Relaxed structures: Fm-3m NaBr(100) on I-4 ZnGa2Te4(001)

4 cells of NaBr(100) on 2 of ZnGa2Te4(001), with [001] along [100]; the film is strained by +1.5% and +1.5% in the plane and −0.4% along its normal. The learned potential PET-MAD placed the film on the substrate, for up to three pairs of terminations. DFT then relaxed up to 6 Å on each side of the interface, with the rest of the substrate held and the rest of the film rigid, and the same atoms of each slab alone.

The interface (28 Br, 16 Ga, 28 Na, 32 Te and 8 Zn atoms), relaxed in r2SCAN+rVV10:
112
Lattice="5.9775 0 0 0 11.9549 0 0 0 57.6" pbc="T T F"
Ga 2.895 11.887 7.077
Te 4.63 10.312 8.844
Te 1.328 1.666 8.853
Te 4.006 4.975 8.918
Te 1.985 6.967 8.916
Ga 5.97 0.007 10.389
Zn 2.878 2.99 10.491
Ga 0.003 5.982 10.509
Zn 3.096 8.971 10.483
Te 4.394 1.435 11.997
Te 1.575 10.527 11.99
Te 1.542 4.595 12.119
Te 4.434 7.367 12.112
Ga 0 2.989 13.458
Ga 0 8.966 13.458
Te 1.596 1.409 14.836
Te 4.381 4.569 14.836
Te 1.596 7.386 14.836
Te 4.381 10.546 14.836
Zn 0 0 16.413
Ga 2.989 2.989 16.413
Zn 0 5.978 16.413
Ga 2.989 8.966 16.413
Te 4.569 1.596 17.991
Te 1.409 4.381 17.991
Te 4.569 7.574 17.991
Te 1.409 10.359 17.991
Ga 2.989 0 19.369
Ga 2.989 5.978 19.369
Te 1.393 1.58 20.747
Te 4.585 4.397 20.747
Te 1.393 7.558 20.747
Te 4.585 10.375 20.747
Ga 0 0 22.325
Zn 2.989 2.989 22.325
Ga 0 5.978 22.325
Zn 2.989 8.966 22.325
Te 4.397 1.393 23.902
Te 1.58 4.585 23.902
Te 4.397 7.37 23.902
Te 1.58 10.562 23.902
Ga 0 2.989 25.28
Ga 0 8.966 25.28
Te 1.612 1.389 26.606
Te 4.335 4.596 26.631
Te 1.646 7.362 26.631
Te 4.369 10.567 26.608
Zn 0.002 0 28.233
Ga 3.075 2.869 28.205
Zn 0.002 5.979 28.155
Ga 2.906 9.087 28.207
Te 4.651 1.63 29.769
Te 1.269 4.221 29.778
Te 4.711 7.734 29.78
Te 1.333 10.33 29.771
Ga 2.99 5.977 30.571
Br 4.291 4.688 32.614
Br 1.687 7.26 32.615
Na 4.374 1.376 32.819
Na 1.601 10.565 32.822
Br 1.418 1.488 32.992
Na 1.277 4.281 32.962
Na 4.701 7.662 32.964
Br 4.557 10.455 32.993
Na 1.466 1.446 35.824
Br 4.452 1.555 35.812
Br 1.437 4.508 35.81
Na 4.413 4.486 35.806
Br 4.539 7.433 35.811
Na 1.563 7.455 35.807
Br 1.524 10.386 35.813
Na 4.51 10.495 35.825
Br 1.493 1.487 38.748
Na 4.482 1.487 38.748
Na 1.493 4.475 38.748
Br 4.482 4.475 38.748
Br 1.493 7.464 38.748
Na 4.482 7.464 38.748
Na 1.493 10.453 38.748
Br 4.482 10.453 38.748
Na 1.493 1.487 41.683
Br 4.482 1.487 41.683
Br 1.493 4.475 41.683
Na 4.482 4.475 41.683
Na 1.493 7.464 41.683
Br 4.482 7.464 41.683
Br 1.493 10.453 41.683
Na 4.482 10.453 41.683
Br 1.493 1.487 44.618
Na 4.482 1.487 44.618
Na 1.493 4.475 44.618
Br 4.482 4.475 44.618
Br 1.493 7.464 44.618
Na 4.482 7.464 44.618
Na 1.493 10.453 44.618
Br 4.482 10.453 44.618
Br 4.483 1.485 47.538
Br 1.495 4.474 47.538
Br 4.483 7.463 47.538
Br 1.495 10.452 47.538
Na 1.506 1.492 47.573
Na 4.494 4.481 47.573
Na 1.506 7.47 47.573
Na 4.494 10.459 47.573
Na 4.487 1.487 50.423
Na 1.498 4.476 50.423
Na 4.487 7.464 50.423
Na 1.498 10.453 50.423
Br 1.497 1.484 50.546
Br 4.486 4.473 50.546
Br 1.497 7.462 50.546
Br 4.486 10.45 50.546

The strained slab of Fm-3m NaBr(100) alone (28 Br and 28 Na atoms), relaxed in r2SCAN+rVV10:
56
Lattice="5.9775 0 0 0 11.9549 0 0 0 32" pbc="T T F"
Br 1.499 1.485 7.137
Br 4.489 4.473 7.139
Br 1.5 7.457 7.142
Br 4.49 10.447 7.141
Na 4.492 1.484 7.261
Na 1.499 4.473 7.261
Na 4.489 7.465 7.264
Na 1.501 10.45 7.269
Na 1.503 1.489 10.101
Br 4.48 1.48 10.141
Br 1.496 4.468 10.143
Na 4.488 4.469 10.102
Na 1.496 7.456 10.104
Br 4.484 7.458 10.144
Br 1.497 10.45 10.145
Na 4.483 10.446 10.107
Br 1.49 1.481 13.066
Na 4.478 1.481 13.066
Na 1.49 4.47 13.066
Br 4.478 4.47 13.066
Br 1.49 7.459 13.066
Na 4.478 7.459 13.066
Na 1.49 10.447 13.066
Br 4.478 10.447 13.066
Na 1.49 1.481 16
Br 4.478 1.481 16
Br 1.49 4.47 16
Na 4.478 4.47 16
Na 1.49 7.459 16
Br 4.478 7.459 16
Br 1.49 10.447 16
Na 4.478 10.447 16
Br 1.49 1.481 18.935
Na 4.478 1.481 18.935
Na 1.49 4.47 18.935
Br 4.478 4.47 18.935
Br 1.49 7.459 18.935
Na 4.478 7.459 18.935
Na 1.49 10.447 18.935
Br 4.478 10.447 18.935
Na 1.502 1.487 21.89
Br 4.48 1.48 21.855
Br 1.491 4.469 21.855
Na 4.491 4.476 21.89
Na 1.502 7.464 21.89
Br 4.48 7.457 21.855
Br 1.491 10.446 21.855
Na 4.491 10.453 21.89
Na 4.483 1.481 24.74
Na 1.494 4.47 24.74
Na 4.483 7.459 24.74
Na 1.494 10.448 24.74
Br 1.493 1.479 24.863
Br 4.482 4.467 24.863
Br 1.493 7.456 24.863
Br 4.482 10.445 24.863
